Relaxed structures: P63/mmc Na3Sb(10-10) on Cmc21 Zn2PN3(100)

1 cell of Na3Sb(10-10) on 2 of Zn2PN3(100), with [1-210] along [010]; the film is strained by +4.4% and +2.6% in the plane and −1.2% along its normal. The learned potential PET-MAD placed the film on the substrate, for up to three pairs of terminations. DFT then relaxed up to 6 Å on each side of the interface, with the rest of the substrate held and the rest of the film rigid, and the same atoms of each slab alone.

The interface (48 N, 30 Na, 16 P, 10 Sb and 32 Zn atoms), relaxed in r2SCAN+rVV10:
136
Lattice="0 5.4378 0 -9.8398 0 0 0 0 53.76" pbc="T T F"
N -7.852 1.644 6.558
N -2.932 1.644 6.558
Zn -9.748 1.952 6.644
Zn -4.828 1.952 6.644
Zn -7.286 3.486 6.646
Zn -2.366 3.486 6.646
N -5.393 3.795 6.558
N -0.473 3.795 6.558
N -5.73 0.652 7.927
N -0.81 0.652 7.927
P -7.446 0.882 7.908
P -2.526 0.882 7.908
P -4.986 4.558 7.909
P -0.066 4.558 7.909
N -8.19 4.788 7.928
N -3.27 4.788 7.928
N -7.843 1.648 9.286
N -2.923 1.648 9.286
N -5.383 3.79 9.286
N -0.463 3.79 9.286
Zn -9.835 1.855 9.509
Zn -4.915 1.855 9.509
Zn -7.375 3.583 9.509
Zn -2.455 3.583 9.509
Zn -7.383 0.866 11.059
Zn -2.463 0.866 11.059
Zn -4.925 4.571 11.059
Zn -0.005 4.571 11.059
N -5.39 1.066 11.263
N -0.47 1.066 11.263
N -7.85 4.371 11.263
N -2.93 4.371 11.263
P -4.982 1.851 12.607
P -0.062 1.851 12.607
N -8.201 2.075 12.607
N -3.281 2.075 12.607
N -5.741 3.363 12.607
N -0.821 3.363 12.607
P -7.442 3.587 12.607
P -2.522 3.587 12.607
N -5.39 1.066 13.951
N -0.47 1.066 13.951
N -7.85 4.371 13.951
N -2.93 4.371 13.951
Zn -7.38 0.866 14.141
Zn -2.46 0.866 14.141
Zn -4.92 4.572 14.141
Zn -0.001 4.572 14.141
Zn -4.92 1.853 15.727
Zn -0.001 1.853 15.727
Zn -7.38 3.584 15.727
Zn -2.46 3.584 15.727
N -7.85 1.653 15.917
N -2.93 1.653 15.917
N -5.39 3.785 15.917
N -0.47 3.785 15.917
N -5.741 0.644 17.261
N -0.821 0.644 17.261
P -7.442 0.868 17.261
P -2.522 0.868 17.261
P -4.982 4.57 17.261
P -0.062 4.57 17.261
N -8.201 4.794 17.261
N -3.281 4.794 17.261
N -7.85 1.66 18.605
N -2.936 1.656 18.606
N -5.402 3.778 18.602
N -0.467 3.793 18.617
Zn -4.925 1.853 18.785
Zn -0.001 1.862 18.785
Zn -7.398 3.594 18.817
Zn -2.449 3.581 18.814
Zn -7.384 0.85 20.345
Zn -2.454 0.845 20.347
Zn -4.902 4.561 20.339
Zn -0.031 4.562 20.437
N -5.386 1.053 20.546
N -0.472 1.081 20.539
N -2.917 4.343 20.611
N -7.875 4.366 20.604
P -4.996 1.826 21.922
P -0.085 1.819 21.929
N -3.28 2.027 21.928
N -8.21 2.056 21.93
N -5.743 3.346 21.877
N -0.824 3.347 21.991
P -2.523 3.548 21.98
P -7.457 3.58 21.96
Zn -4.886 4.672 23.14
Zn -7.316 0.744 23.177
Zn -2.37 0.688 23.204
N -0.471 0.971 23.226
N -5.421 1.075 23.269
N -3.004 4.296 23.336
N -7.787 4.31 23.352
Zn -9.769 4.509 23.742
Na -9.798 1.69 25.269
Na -3.332 3.808 25.748
Na -6.986 3.95 25.777
Sb -0.295 4.325 26.378
Sb -5.22 1.227 27.41
Na -2.067 1.176 27.765
Na -8.319 1.123 27.931
Na -5.189 3.942 28.972
Na -0.287 3.916 29.285
Na -6.809 1.222 30.727
Na -3.544 1.223 30.723
Sb -0.254 1.221 30.699
Na -8.463 3.939 32.239
Na -1.89 3.944 32.238
Sb -5.176 3.941 32.266
Na -0.256 1.221 33.744
Na -5.176 1.224 33.754
Sb -0.254 3.94 35.232
Na -6.809 3.941 35.261
Na -3.544 3.942 35.257
Na -8.463 1.22 36.772
Sb -5.176 1.222 36.8
Na -1.89 1.225 36.772
Na -5.176 3.942 38.288
Na -0.256 3.94 38.278
Na -6.809 1.222 39.795
Na -3.544 1.223 39.791
Sb -0.254 1.221 39.766
Na -8.463 3.939 41.306
Sb -5.176 3.941 41.333
Na -1.89 3.944 41.305
Na -5.171 1.221 42.788
Na -0.251 1.219 42.837
Na -6.805 3.939 44.279
Na -3.549 3.942 44.268
Sb -0.256 3.942 44.466
Na -8.352 1.226 45.704
Na -2 1.224 45.704
Sb -5.175 1.236 45.823
Na -5.155 3.955 47.249

The strained slab of P63/mmc Na3Sb(10-10) alone (30 Na and 10 Sb atoms), relaxed in r2SCAN+rVV10:
40
Lattice="0 5.4378 0 -9.8398 0 0 0 0 35.84" pbc="T T F"
Na -0.234 1.237 6.687
Sb -0.25 3.955 8.113
Na -6.915 3.943 8.23
Na -3.426 3.948 8.233
Sb -5.17 1.226 9.47
Na -8.462 1.224 9.667
Na -1.878 1.222 9.658
Na -5.17 3.94 11.098
Na -0.253 3.941 11.147
Na -6.806 1.225 12.631
Na -3.541 1.225 12.627
Sb -0.251 1.223 12.603
Na -8.459 3.941 14.142
Na -1.887 3.946 14.142
Sb -5.173 3.943 14.17
Na -0.252 1.223 15.648
Na -5.173 1.226 15.658
Sb -0.251 3.942 17.136
Na -6.806 3.943 17.165
Na -3.541 3.944 17.161
Na -8.459 1.222 18.676
Sb -5.173 1.224 18.703
Na -1.887 1.227 18.676
Na -5.173 3.945 20.192
Na -0.252 3.942 20.182
Na -6.806 1.225 21.699
Na -3.541 1.225 21.695
Sb -0.251 1.223 21.67
Na -8.459 3.941 23.21
Sb -5.173 3.943 23.237
Na -1.887 3.946 23.209
Na -5.168 1.224 24.692
Na -0.248 1.221 24.741
Na -6.801 3.941 26.183
Na -3.546 3.944 26.172
Sb -0.253 3.944 26.37
Na -8.349 1.228 27.608
Na -1.997 1.226 27.608
Sb -5.172 1.238 27.727
Na -5.152 3.957 29.153
